Relaxed point defects in ZrMoO5 (C2/c)

Each is one defect in a periodic cell, named by the atoms that it adds and removes. Nearby atoms may have rearranged, and its site needn't be the most stable one. Unless it was free, the lattice is the bulk crystal's, which may come from another functional.

O in place of one Zr atom (Mo10O51Zr9, charge -1, atomic moments summing to 0.9 μB), loosely relaxed in r2SCAN:
70
Lattice="7.8217 4.0942 -6.9382 -3.693 8.1884 6.8835 4.5645 -8.1884 6.7739" pbc="T T T"
O 7.485 3.646 -6.294
O 6.908 3.03 -5.397
O 6.563 5.878 -4.503
Zr 10.072 0.046 -3.523
Zr 5.87 4.258 -3.373
O 5.676 2.142 -3.048
O 7.84 4.17 -2.566
Mo 5.12 1.019 -1.783
O 5.032 4.729 -1.794
O 9.331 0.385 -1.7
Mo 5.017 8.896 -1.601
O 6.446 0.007 -1.236
O 2.33 3.945 -1.088
O 8.794 -2.14 -0.479
O 4.573 2.052 -0.463
Zr 8.3 -0.134 -0.073
O 4.255 9.027 -0.073
Zr 4.096 4.118 0.069
O 7.854 1.998 0.326
O 3.809 6.22 0.398
O 6.007 4.081 1.03
O 1.786 8.315 1.102
O 2.085 0.247 1.168
O 9.999 0.151 1.207
O 7.219 -0.572 1.55
Mo 7.288 3.008 1.645
Mo 3.201 7.388 1.605
Mo 3.15 -0.953 1.691
O 3.107 3.777 1.658
O 8.774 -4.098 2.119
O 4.567 -0.173 2.437
O 4.4 8.272 2.544
O 0.246 4.287 2.637
O 2.524 6.289 2.817
O 2.36 -1.973 2.927
O 6.654 1.925 2.868
Zr 6.445 -0.188 3.345
Zr 2.23 4.281 3.466
O 6.158 6.146 3.692
O 1.96 2.133 3.848
O 6.184 -2.216 3.98
O 8.475 -0.161 4.101
O 4.22 -4.104 4.245
O 4.133 4.195 4.327
O 0.108 8.209 4.5
Mo 5.559 5.056 4.964
O 5.619 0.283 5.135
Mo 1.366 1.019 5.061
Mo 5.479 -3.308 5.176
O 1.483 4.642 5.222
O 6.747 3.923 5.358
O 2.682 -0.013 5.645
O -1.294 3.902 5.567
O 4.873 -2.161 6.406
O 0.796 2.018 6.385
Zr 4.534 -0.06 6.745
O 4.425 -5.034 6.871
Zr 0.41 4.162 6.868
O 4.169 2.072 7.101
O -0.061 6.191 7.187
O 2.294 4.105 7.933
Mo 3.693 -4.831 8.395
Mo 3.683 3.128 8.425
O 3.594 -0.361 8.544
O -0.613 3.75 8.494
O 0.834 -0.208 9.261
O 3.191 2.067 9.701
Zr 2.727 -0.093 10.29
O 2.162 -1.773 11.397
O 1.94 1.278 11.563

O in place of one Zr atom (Mo10O51Zr9, charge -3, atomic moments summing to 0.8 μB), loosely relaxed in r2SCAN:
70
Lattice="7.8217 4.0942 -6.9382 -3.693 8.1884 6.8835 4.5645 -8.1884 6.7739" pbc="T T T"
O 7.126 4.022 -5.485
O 6.891 2.8 -4.972
O 6.376 6.197 -3.973
Zr 6.004 4.147 -3.538
O 5.571 2.022 -2.932
O 7.907 4.135 -2.547
O 5.032 4.481 -1.866
O 9.248 0.284 -1.784
Mo 5.04 0.949 -1.661
Mo 5.005 8.956 -1.572
O 6.364 -0.131 -1.206
O 8.743 -2.209 -0.506
O 4.593 2.025 -0.321
Zr 8.249 -0.198 -0.114
Zr 4.175 4.146 -0.035
O 4.198 8.985 -0.044
O 7.735 1.932 0.162
O 3.816 6.237 0.308
O 6.071 4.182 0.927
O 9.944 0.197 1.128
O 1.8 8.34 1.115
O 2.06 0.13 1.181
O 7.199 -0.612 1.524
Mo 7.259 2.979 1.495
Mo 3.261 7.436 1.521
O 3.189 3.792 1.63
Mo 3.196 -0.991 1.726
O 8.879 -3.949 1.975
O 4.554 -0.109 2.462
O 0.292 4.4 2.509
O 4.489 8.238 2.49
O 2.607 6.31 2.739
O 6.586 1.973 2.78
O 2.483 -2.053 2.972
Zr 6.472 -0.087 3.332
Zr 2.244 4.312 3.339
O 1.915 2.161 3.749
O 6.242 6.053 3.692
O 6.257 -2.183 3.876
O 8.506 -0.068 4.05
O 4.148 4.171 4.277
O 4.224 -4.065 4.352
O -0.056 8.224 4.683
Mo 1.403 1.052 5.005
Mo 5.575 4.981 4.961
Mo 5.545 -3.203 5.116
O 5.682 0.26 5.108
O 1.524 4.59 5.169
O 6.694 3.809 5.425
O 2.757 0.057 5.548
O -1.274 4.012 5.589
O 6.842 -4.223 5.73
O 0.833 2.035 6.345
O 4.918 -2.131 6.385
Zr 4.536 -0.003 6.791
Zr 0.493 4.17 6.844
O 4.277 2.15 7.002
O 4.209 -5.522 7.155
O 0.084 6.194 7.227
O 2.323 4.071 7.96
O 3.527 -0.224 8.428
Mo 3.829 3.197 8.359
O -0.59 3.716 8.451
Mo 3.579 -4.819 8.555
O 0.865 -0.363 9.049
O 3.563 2.147 9.683
Zr -1.374 4.032 10.286
Zr 2.614 0.081 10.36
O 1.571 1.301 11.128
O 2.093 -1.708 11.498

O in place of one Mo atom (Mo9O51Zr10, charge +2), loosely relaxed in r2SCAN:
70
Lattice="7.8217 4.0942 -6.9382 -3.693 8.1884 6.8835 4.5645 -8.1884 6.7739" pbc="T T T"
O 6.967 3.454 -5.258
O 6.362 6.083 -4.067
Zr 6.008 3.976 -3.641
O 5.619 1.921 -3.103
O 7.931 4.011 -2.585
O 5.179 4.498 -1.868
O 9.386 0.469 -1.778
Mo 4.992 0.947 -1.781
Mo 5.068 9.197 -1.784
O 6.294 -0.072 -1.108
O 8.528 -2.003 -0.61
O 4.467 2.066 -0.541
O 4.584 10.267 -0.479
Zr 8.218 0.107 -0.305
Zr 4.188 4.204 -0.23
Zr 0.08 0.064 0.094
O 7.753 2.144 0.189
O 3.881 6.247 0.313
O 2.017 0.045 1.007
O 5.925 4.185 1.034
O 1.846 8.076 1.135
O 3.054 3.648 1.418
Mo 3.329 -0.982 1.594
O 9.003 0.017 1.623
Mo 7.254 3.158 1.555
O 7.691 -0.504 1.74
Mo 3.284 7.203 1.675
O 8.673 -4.12 2.131
O 4.716 -0.028 2.138
O 4.564 8.256 2.314
O 6.7 2.079 2.84
O 2.739 -2.014 2.9
O 2.871 6.06 2.932
Zr 2.559 3.883 3.224
Zr 6.35 0.097 3.531
O 0.6 4.449 3.58
O 6.043 -2.014 3.721
O 2.157 1.875 3.779
O 6.136 6.128 3.778
O 4.242 -4.165 4.29
O 4.279 4.002 4.432
O 8.225 0.057 4.491
O -0.082 8.213 4.524
O 1.226 4.508 4.855
Mo 5.506 -3.144 4.967
Mo 1.415 0.867 5.039
O 5.396 0.464 5.096
Mo 5.525 5.095 5.075
O 6.898 -4.081 5.479
O -1.43 4.082 5.74
O 2.647 -0.153 5.763
O 6.832 4.192 5.808
O 4.901 -2.169 6.313
O 0.775 1.975 6.27
Zr 0.366 3.979 6.839
Zr 4.517 -0.151 6.893
O 4.225 1.995 7.198
O 0.147 6.114 7.195
O 4.142 -6.06 7.587
O 2.344 4.113 7.619
Mo 3.621 3.128 8.385
O 3.541 -0.38 8.529
O -0.494 3.589 8.491
O 3.542 -5.426 8.628
O 0.757 0.034 9.111
O 2.949 2.16 9.697
Zr -1.37 4.102 10.233
Zr 2.592 0.096 10.258
O 2.314 -1.992 10.652
O 1.66 0.543 11.946

O in place of one Mo atom (Mo9O51Zr10, charge +4, atomic moments summing to 1.7 μB), loosely relaxed in r2SCAN:
70
Lattice="7.8217 4.0942 -6.9382 -3.693 8.1884 6.8835 4.5645 -8.1884 6.7739" pbc="T T T"
O 6.871 4.946 -5.099
Zr 5.884 3.976 -3.517
O 5.656 1.933 -3.238
O 7.868 3.944 -2.633
O 5.15 4.711 -1.962
Mo 5.015 0.932 -1.898
O 9.371 0.338 -1.703
Mo 4.941 9.349 -1.6
O 6.306 -0.103 -1.224
O 4.501 2.063 -0.672
O 8.479 -2.153 -0.577
Zr 8.165 -0.072 -0.319
O 4.493 10.483 -0.337
Zr 4.171 4.166 -0.246
Zr 0.243 0.456 -0.051
O 7.891 1.934 0.317
O 3.88 6.167 0.358
O 6.03 4.06 0.813
O 2.005 0.025 1.067
O 1.821 7.99 1.12
O -0.027 2.922 1.538
Mo 7.264 3.048 1.544
O 3.273 3.56 1.459
O 11.148 -1.75 1.681
Mo 3.283 -1.041 1.653
Mo 3.227 7.1 1.71
O 7.494 -0.61 1.783
O 8.819 -0.33 1.769
O 8.677 -4.158 2.106
O 4.668 -0.098 2.218
O 4.484 8.146 2.406
O 6.582 2.043 2.822
O 2.647 -2.071 2.946
O 2.757 5.909 2.915
Zr 2.661 3.743 3.233
Zr 6.42 8.156 3.34
Zr 6.238 0.111 3.663
O 2.148 1.79 3.792
O 0.611 4.305 3.804
O 6.118 6.058 3.836
O 5.99 -2.003 3.909
O 4.221 -4.182 4.278
O 4.353 3.869 4.414
O -0.046 8.191 4.448
O 8.095 0.215 4.65
O 1.337 4.484 4.932
Mo 1.343 0.804 5.039
Mo 5.466 -3.226 5.069
O 5.211 0.531 5.147
Mo 5.565 4.992 5.107
O 6.929 -4.124 5.496
O 2.529 -0.205 5.843
O 6.946 4.193 5.844
O -1.559 4.208 5.895
O 0.655 1.968 6.183
O 4.838 -2.264 6.419
Zr 4.466 -0.234 6.893
Zr 0.253 3.914 6.941
O 4.839 -5.66 6.962
O 4.163 1.948 7.205
O 0.115 6.055 7.262
O 2.267 4.062 7.608
Mo 3.584 3.11 8.362
O 3.554 -0.376 8.575
O -0.545 3.438 8.572
O 0.711 -0.032 9.16
O 2.925 2.144 9.666
Zr 2.557 0.076 10.194
O 2.223 -1.938 10.769
O 1.829 0.822 11.915

O in place of one Mo atom (Mo9O51Zr10, charge -2), loosely relaxed in r2SCAN:
70
Lattice="7.8217 4.0942 -6.9382 -3.693 8.1884 6.8835 4.5645 -8.1884 6.7739" pbc="T T T"
O 6.835 4.155 -5.233
Zr 6.203 4.125 -3.331
O 5.74 1.974 -3.046
O 7.994 3.521 -2.298
O 9.023 0.391 -1.914
O 4.869 4.484 -1.896
Mo 5.09 0.945 -1.763
Mo 5.014 9.29 -1.711
O 6.356 0.004 -1.046
O 8.362 -2.175 -0.66
O 4.43 2.012 -0.508
O 4.402 10.374 -0.444
Zr 4.1 4.093 -0.118
Zr 8.566 -0.072 0.012
O 10.421 -0.301 0.383
O 3.767 6.157 0.354
O 8.149 2.069 0.481
O 0.292 2.395 0.626
O 6.039 4.037 0.855
O 1.942 -0.007 0.962
O 1.736 8.068 1.029
Mo 3.261 -0.965 1.645
O -0.482 2.903 1.618
Mo 7.377 3.149 1.622
O 3.119 3.679 1.577
O 7.498 -0.384 1.707
Mo 3.078 7.15 1.656
O 8.725 -3.972 2.219
O 4.578 0.04 2.262
O 0.123 3.84 2.3
O 4.372 8.2 2.28
O 2.623 -2.001 2.925
O 6.723 2.108 2.894
O 2.52 6.04 2.906
Zr 6.276 8.204 3.286
Zr 6.426 0.001 3.351
Zr 2.286 3.827 3.36
O 1.988 1.83 3.649
O 5.934 6.09 3.691
O 5.982 -2.08 3.765
O -0.593 1.693 4.111
O 4.075 -4.151 4.339
O 4.169 3.903 4.358
O 8.284 0.066 4.464
O 0.059 8.138 4.475
Mo 0.967 1.018 4.945
Mo 5.342 -3.137 5.039
O 1.238 4.356 4.99
Mo 5.402 5.02 4.99
O 5.492 0.414 5.066
O 6.694 -4.049 5.694
O 2.525 0.225 5.687
O 6.825 4.223 5.668
O -1.49 4.24 5.856
O 4.669 -2.046 6.246
O 0.618 1.926 6.483
Zr 4.286 0.067 6.634
Zr 4.598 -7.992 6.791
Zr 0.477 3.971 6.82
O 4.356 2.164 7.237
O 0.197 6.167 7.286
O 2.343 4.129 7.845
O 3.522 -0.248 8.48
Mo 3.737 3.224 8.505
O -0.612 3.733 8.475
O 0.767 0.111 9.284
O 3.171 2.193 9.832
Zr 2.743 0.124 10.253
O 2.329 -1.944 10.702
O 1.772 0.682 11.952

O in place of one Mo atom (Mo9O51Zr10, charge -4), loosely relaxed in r2SCAN:
70
Lattice="7.8217 4.0942 -6.9382 -3.693 8.1884 6.8835 4.5645 -8.1884 6.7739" pbc="T T T"
O 6.825 4.066 -5.257
Zr 5.962 4.681 -3.445
O 6.058 6.465 -3.252
O 5.536 1.972 -3.093
O 7.922 4.053 -2.541
O 9.155 0.375 -1.903
Mo 5.032 0.934 -1.807
Mo 5.073 9.1 -1.786
O 5.173 4.314 -1.598
O 6.343 -0.079 -1.327
O 4.468 10.237 -0.593
O 8.675 -2.088 -0.466
O 4.441 1.893 -0.382
Zr 8.455 0.094 0.041
Zr 4.133 3.934 -0.026
O 7.593 2.168 0.114
O 3.665 6.099 0.294
O 1.905 -0.05 0.935
O 9.822 0.644 1.036
O 6.041 4.281 1.05
O 1.937 8.268 0.964
O 7.084 -0.433 1.539
O -0.293 2.726 1.509
Mo 7.273 3.136 1.534
Mo 3.187 -1.025 1.637
Mo 3.156 7.157 1.597
O 3.535 3.721 1.875
O 0.687 3.599 2.027
O 4.553 8.047 2.206
O 8.566 -3.909 2.347
O 4.426 -0.024 2.363
O 6.66 2.082 2.837
O 2.445 6.149 2.848
O 2.514 -2.078 2.88
Zr 6.418 0 3.288
Zr 2.158 3.985 3.274
Zr 6.383 8.093 3.359
O 6.053 6.029 3.765
O 6.092 -2.12 3.865
O 2.114 1.908 3.878
O 8.213 0.015 4.41
O 4.149 -4.075 4.477
O -0.036 8.12 4.493
O 4.053 4.104 4.58
O 5.335 0.442 4.97
Mo 1.384 0.896 5.115
O 1.299 4.422 5.057
Mo 5.44 5.027 5.112
Mo 5.496 -3.171 5.15
O 6.829 -4.192 5.698
O 6.756 4.003 5.691
O 2.659 -0.126 5.782
O -1.514 4.084 6.019
O 4.993 -2.057 6.422
O 0.764 1.94 6.414
Zr 4.53 -7.983 6.786
Zr 4.591 0.05 6.756
Zr 0.447 4.027 6.816
O 4.725 -5.946 6.948
O 4.412 2.16 7.269
O 0.2 6.141 7.267
O 2.378 4.088 7.807
O 3.624 -0.235 8.455
Mo 3.702 3.18 8.538
O -0.333 3.666 8.615
O 0.881 -0.107 9.053
O 3.061 2.123 9.795
Zr 2.713 -0.038 10.229
O 2.493 -2.113 10.702
O 1.621 0.475 11.783

O in place of one Mo atom (Mo9O51Zr10, charge +3, atomic moments summing to 0.8 μB), loosely relaxed in r2SCAN:
70
Lattice="7.8217 4.0942 -6.9382 -3.693 8.1884 6.8835 4.5645 -8.1884 6.7739" pbc="T T T"
O 7.215 4.185 -5.048
Zr 5.92 3.976 -3.631
O 5.673 1.95 -3.221
O 7.839 3.996 -2.417
O 5.176 4.771 -1.976
Mo 5.065 0.98 -1.854
Mo 5.014 9.286 -1.688
O 9.451 0.328 -1.641
O 6.354 -0.057 -1.174
O 8.461 -2.177 -0.613
O 4.568 2.138 -0.648
O 4.484 10.362 -0.396
Zr 4.268 4.267 -0.309
Zr 8.221 -0.084 -0.245
Zr 0.087 0.216 0.024
O 7.907 1.96 0.322
O 3.931 6.248 0.366
O 6.076 4.119 0.834
O 2.071 0.027 0.936
O 1.854 8.048 1.136
O 3.256 3.62 1.409
Mo 7.306 3.083 1.547
Mo 3.301 -1.014 1.615
O 9.028 -0.284 1.739
Mo 3.243 7.145 1.728
O 7.663 -0.596 1.81
O 8.69 -4.15 2.047
O 10.5 -1.736 1.97
O 4.683 -0.065 2.196
O 4.487 8.17 2.487
O 6.613 2.086 2.829
O 2.627 -2.034 2.91
O 2.73 5.933 2.893
Zr 2.647 3.753 3.166
Zr 2.298 -4.078 3.433
Zr 6.308 0.108 3.576
O 2.077 1.806 3.738
O 0.573 4.274 3.733
O 6.036 -2.003 3.816
O 6.146 6.07 3.832
O 4.256 -4.157 4.286
O 4.326 3.89 4.348
O 8.203 0.15 4.521
O -0.013 8.244 4.514
O 1.277 4.464 4.858
Mo 5.509 -3.17 5.026
Mo 1.375 0.839 5.072
Mo 5.546 4.984 5.066
O 5.398 0.483 5.159
O 6.934 -4.081 5.526
O 2.609 -0.185 5.805
O 6.864 4.068 5.787
O -1.495 4.15 5.836
O 0.781 2.012 6.269
O 4.88 -2.205 6.374
Zr 4.478 -0.184 6.902
Zr 0.275 3.933 6.953
O 4.037 -5.856 7.1
O 4.124 1.985 7.146
O 0.148 6.059 7.245
O 2.284 4.127 7.62
Mo 3.579 3.135 8.339
O 3.757 -5.35 8.361
O 3.631 -0.31 8.619
O -0.546 3.497 8.584
O 0.773 -0.024 9.17
O 2.928 2.192 9.667
Zr 2.588 0.139 10.279
O 2.311 -1.93 10.746
O 1.818 0.763 11.995

O in place of one Mo atom (Mo9O51Zr10, charge +1, atomic moments summing to 0.9 μB), loosely relaxed in r2SCAN:
70
Lattice="7.8217 4.0942 -6.9382 -3.693 8.1884 6.8835 4.5645 -8.1884 6.7739" pbc="T T T"
O 6.919 3.435 -5.272
O 6.418 6.1 -4.166
Zr 6.029 4.008 -3.625
O 5.642 1.959 -3.081
O 7.941 4.066 -2.603
O 5.162 4.505 -1.863
O 9.408 0.451 -1.755
Mo 5.004 0.97 -1.772
Mo 5.085 9.151 -1.803
O 6.282 -0.071 -1.127
O 8.513 -2.023 -0.618
O 4.479 2.075 -0.51
O 4.573 10.208 -0.495
Zr 8.219 0.1 -0.249
Zr 4.183 4.202 -0.194
Zr 0.051 -0.009 0.062
O 7.674 2.18 0.144
O 3.894 6.259 0.33
O 1.965 0.022 1.021
O 5.916 4.215 1.06
O 1.86 8.095 1.14
O 2.993 3.699 1.408
Mo 7.246 3.164 1.544
Mo 3.294 -0.979 1.62
O 8.9 0.043 1.61
O 7.502 -0.44 1.689
Mo 3.297 7.222 1.687
O 8.682 -4.107 2.156
O 4.652 0.001 2.176
O 4.57 8.282 2.323
O 6.692 2.104 2.846
O 2.723 -2.016 2.926
O 2.884 6.092 2.951
Zr 2.495 3.916 3.244
Zr 6.367 0.093 3.48
O 0.587 4.362 3.617
O 6.015 -2.016 3.718
O 2.229 1.866 3.822
O 6.121 6.117 3.765
O 4.255 -4.183 4.307
O 4.254 4.004 4.44
O 8.241 0.021 4.458
O -0.07 8.238 4.517
O 1.252 4.498 4.93
Mo 5.51 -3.147 4.973
O 5.429 0.463 5.091
Mo 1.446 0.878 5.059
Mo 5.507 5.085 5.068
O 6.916 -4.071 5.465
O 2.662 -0.171 5.776
O -1.429 4.043 5.754
O 6.814 4.167 5.798
O 4.917 -2.167 6.324
O 0.817 1.974 6.303
Zr 0.4 4.006 6.836
Zr 4.552 -0.133 6.866
O 4.241 2.01 7.205
O 0.139 6.129 7.222
O 4.219 -6.11 7.48
O 2.359 4.121 7.656
Mo 3.639 3.132 8.405
O 3.58 -5.457 8.492
O 3.578 -0.364 8.519
O -0.491 3.624 8.499
O 0.789 0.006 9.078
O 2.966 2.148 9.701
Zr 2.615 0.064 10.239
Zr -1.367 4.086 10.26
O 2.355 -2.02 10.656
O 1.662 0.487 11.93

O in place of one Mo atom (Mo9O51Zr10, charge -3, atomic moments summing to 0.9 μB), loosely relaxed in r2SCAN:
70
Lattice="7.8217 4.0942 -6.9382 -3.693 8.1884 6.8835 4.5645 -8.1884 6.7739" pbc="T T T"
O 6.847 4.149 -5.24
Zr 6.19 4.205 -3.345
O 5.704 2.062 -3.111
O 7.97 3.569 -2.315
O 4.911 4.553 -1.86
O 9.239 0.3 -1.8
Mo 5.078 1.003 -1.835
Mo 5.04 9.261 -1.767
O 6.348 0.028 -1.226
O 8.415 -2.224 -0.617
O 4.45 2.033 -0.519
O 4.407 10.317 -0.5
Zr 4.103 4.096 -0.103
Zr 8.55 -0.11 0.123
O 3.707 6.183 0.341
O 8.094 2.071 0.451
O 6.107 4.11 0.778
O 1.89 -0.032 0.961
O 1.733 8.121 1.049
O 10.054 -0.308 1.088
O 7.141 -0.404 1.609
O -0.148 2.778 1.582
Mo 7.362 3.165 1.591
Mo 3.179 -1 1.68
O 3.454 3.723 1.736
Mo 3.04 7.153 1.666
O 0.562 3.862 1.909
O 8.723 -3.934 2.245
O 4.359 8.152 2.343
O 4.426 0.014 2.397
O 2.502 -2.06 2.916
O 6.651 2.146 2.861
O 2.416 6.036 2.875
Zr 6.378 0.041 3.325
Zr 2.246 3.829 3.33
Zr 6.26 8.132 3.331
O 1.99 1.829 3.614
O 5.905 6.022 3.68
O 6.016 -2.068 3.822
O -0.576 1.761 4.098
O 4.136 -4.148 4.341
O 8.299 0.084 4.346
O 4.135 3.874 4.443
O 0.052 8.18 4.424
Mo 0.961 1.054 4.928
Mo 5.393 4.963 5.01
Mo 5.366 -3.13 5.077
O 5.501 0.451 5.107
O 1.357 4.328 5.05
O 6.819 4.122 5.647
O 2.52 0.244 5.658
O 6.716 -4.044 5.773
O -1.473 4.208 5.847
O 4.642 -2.033 6.25
O 0.626 1.938 6.48
Zr 4.272 0.093 6.613
Zr 4.561 -8.004 6.755
Zr 0.466 3.977 6.844
O 4.758 -5.853 7.092
O 4.344 2.196 7.247
O 0.176 6.162 7.318
O 2.349 4.16 7.876
O 3.523 -0.235 8.459
Mo 3.738 3.255 8.52
O -0.517 3.687 8.538
O 0.784 0.095 9.256
O 3.162 2.213 9.836
Zr 2.732 0.133 10.222
O 2.396 -1.943 10.698
O 1.749 0.639 11.91

Zr in place of one O atom (Mo10O49Zr11, charge +2), loosely relaxed in r2SCAN:
70
Lattice="7.8217 4.0942 -6.9382 -3.693 8.1884 6.8835 4.5645 -8.1884 6.7739" pbc="T T T"
O 7.013 3.785 -5.188
O 6.305 6.286 -3.784
Zr 10.057 0.052 -3.567
Zr 5.966 4.182 -3.542
O 5.617 2.019 -3.115
O 7.808 4.047 -2.391
O 9.2 0.47 -1.867
Mo 5.077 0.914 -1.861
O 4.982 4.433 -1.822
Mo 5.018 9.266 -1.627
O 6.428 -0.031 -1.254
O 8.674 -2.01 -0.527
O 4.443 1.909 -0.549
O 4.486 10.393 -0.425
Zr 8.276 0.069 -0.123
Zr 4.1 4.005 -0.136
Zr 0.102 0.345 0.142
O 7.834 2.129 0.304
O 3.723 6.058 0.302
O 10.133 0.214 0.894
O 1.92 8.219 0.901
O 2.025 0.163 1.015
O 5.936 4.113 1.021
Mo 3.261 -0.928 1.613
O 7.332 -0.39 1.594
Mo 7.273 3.14 1.624
O 3.103 3.591 1.636
Mo 3.098 7.112 1.582
O 8.684 -4.067 2.072
O 4.584 -0.001 2.291
O 4.475 7.894 2.375
O 2.119 6.018 2.701
O 2.577 -1.98 2.858
O 6.697 2.078 2.898
Zr 0.016 5.77 3.133
Zr 6.463 -0.071 3.326
Zr 2.488 3.808 3.401
O 6.158 -2.153 3.8
O 6.235 6.124 3.803
O 2.078 1.835 3.884
O 0.11 8.018 4.344
O 4.159 -4.125 4.358
O 4.207 4.172 4.443
O 8.234 0.157 4.469
O 0.887 4.614 4.615
Mo 5.505 -3.23 5.045
O 5.326 0.238 5.024
Mo 5.596 5.131 5.094
Mo 1.323 0.876 5.19
O 6.785 -4.292 5.618
O 6.917 4.197 5.762
O 2.541 -0.125 6
O -1.602 4.089 5.996
O 0.728 2.067 6.347
O 4.941 -2.209 6.388
Zr 4.552 -0.125 6.72
Zr 0.371 4.13 6.812
O 4.25 1.959 7.195
O 0.163 6.234 7.169
O 4.511 -5.842 7.378
O 2.41 4.117 7.546
Mo 3.66 3.151 8.348
O -0.402 3.777 8.498
Mo 3.524 -4.9 8.611
O 3.891 -0.836 8.727
O 0.841 0.004 9.161
O 2.988 2.172 9.678
Zr 2.625 0.183 10.229
O 2.61 -2.053 10.773
O 1.89 0.426 11.942

Zr in place of one O atom (Mo10O49Zr11, charge +4), loosely relaxed in r2SCAN:
70
Lattice="7.8217 4.0942 -6.9382 -3.693 8.1884 6.8835 4.5645 -8.1884 6.7739" pbc="T T T"
O 7.004 3.784 -5.184
O 6.308 6.291 -3.83
Zr 10.068 0.067 -3.551
Zr 5.949 4.148 -3.526
O 5.579 1.995 -3.092
O 7.805 4.044 -2.402
O 9.158 0.439 -1.876
Mo 5.051 0.9 -1.832
O 4.986 4.435 -1.8
Mo 5.047 9.241 -1.655
O 6.404 -0.018 -1.231
O 8.688 -2.023 -0.533
O 4.392 1.886 -0.538
O 4.528 10.347 -0.42
Zr 8.265 0.052 -0.113
Zr 4.067 3.984 -0.143
Zr 0.117 0.229 0.133
O 7.829 2.112 0.305
O 3.692 6.092 0.273
O 1.953 8.257 0.897
O 2.022 0.172 1.02
O 10.118 0.151 0.963
O 5.882 4.067 1.019
Mo 3.121 7.14 1.541
Mo 3.257 -0.932 1.61
O 7.31 -0.42 1.579
Mo 7.241 3.125 1.612
O 3.043 3.707 1.658
O 8.69 -4.056 2.081
O 4.584 -0.016 2.283
O 4.464 7.965 2.297
O 2.181 6.083 2.742
O 2.573 -1.978 2.857
O 6.702 2.061 2.893
Zr 6.46 -0.083 3.312
Zr 0.118 6.017 3.278
Zr 2.553 3.816 3.472
O 6.168 -2.156 3.811
O 6.183 6.13 3.787
O 2.062 1.848 3.867
O 4.141 -4.106 4.369
O 0.109 7.929 4.379
O 8.262 0.155 4.452
O 4.265 4.077 4.502
O 0.947 4.648 4.586
O 5.335 0.259 5.016
Mo 5.499 -3.22 5.05
Mo 5.616 5.119 5.095
Mo 1.319 0.878 5.172
O 6.76 -4.303 5.629
O 6.963 4.215 5.746
O -1.584 4.059 5.935
O 2.54 -0.113 5.985
O 0.721 2.068 6.319
O 4.949 -2.194 6.398
Zr 4.547 -0.106 6.687
Zr 0.383 4.123 6.846
O 4.254 1.963 7.222
O 0.139 6.224 7.156
O 4.495 -5.853 7.351
O 2.412 4.115 7.553
Mo 3.666 3.163 8.361
O -0.424 3.756 8.49
Mo 3.56 -4.956 8.556
O 3.914 -0.783 8.748
O 0.791 0.029 9.141
O 2.997 2.195 9.705
Zr 2.54 0.23 10.178
O 2.661 -2.077 10.747
O 1.902 0.392 11.93

Zr in place of one O atom (Mo10O49Zr11, charge +6), loosely relaxed in r2SCAN:
70
Lattice="7.8217 4.0942 -6.9382 -3.693 8.1884 6.8835 4.5645 -8.1884 6.7739" pbc="T T T"
O 7.005 3.64 -5.254
O 6.448 6.115 -3.857
Zr 6.045 3.983 -3.565
Zr 10 0.101 -3.292
O 5.862 1.902 -3.033
O 7.811 4.046 -2.305
O 4.893 4.47 -1.983
Mo 5.087 0.86 -1.861
Mo 5.368 9.299 -1.928
O 9.002 0.288 -1.684
O 6.288 -0.013 -0.94
O 4.218 1.932 -0.793
O 4.745 10.3 -0.648
O 8.577 -2.221 -0.448
Zr 4.129 4.054 -0.297
Zr 0.104 0.048 0.034
Zr 8.19 -0.162 0.088
O 3.772 6.168 0.39
O 8.012 1.955 0.521
O 5.99 3.966 0.737
O 10.181 -0.113 1.04
O 1.981 0.052 1.113
O 1.665 8.031 1.363
Mo 7.215 3.062 1.614
O 3.354 3.444 1.57
Mo 3.195 7.16 1.698
Mo 3.212 -0.992 1.783
O 7.383 -0.687 1.817
O 8.737 -3.987 2.112
O 4.441 8.144 2.374
O 4.539 -0.063 2.491
Zr 0.181 6.497 2.512
O 0.387 4.345 2.556
O 6.49 2.059 2.858
O 2.394 6.013 2.905
O 2.483 -1.99 3.052
Zr 2.575 3.829 3.154
Zr 6.466 -0.026 3.393
O 1.698 2.048 3.727
O 5.952 6.125 3.875
O 5.95 -2.034 4.123
O 0.317 7.901 4.065
O 8.585 0.258 4.172
O 4.124 3.985 4.474
O 4 -3.967 4.753
Mo 1.304 0.991 5.101
Mo 5.498 4.993 5.113
O 5.905 0.385 5.319
Mo 5.352 -3.054 5.402
O 2.763 0.088 5.56
O -1.207 4.13 5.676
O 6.951 4.146 5.655
O 6.638 -4.127 5.888
O 0.839 2.078 6.413
Zr 4.56 0.241 6.614
O 4.865 -2.029 6.862
O 4.249 2.225 7.141
Zr 0.263 3.974 7.234
O 4.427 -6.037 7.342
O 0.093 6.079 7.398
O 2.309 4.248 7.736
Mo 3.663 3.317 8.407
O 3.583 -0.344 8.48
Mo 3.722 -5.079 8.617
O -0.544 3.488 8.798
O 0.604 0.064 9.307
O 3.057 2.271 9.71
Zr 2.406 0.357 10.169
O 2.882 -1.933 10.454
O 2.071 0.489 12
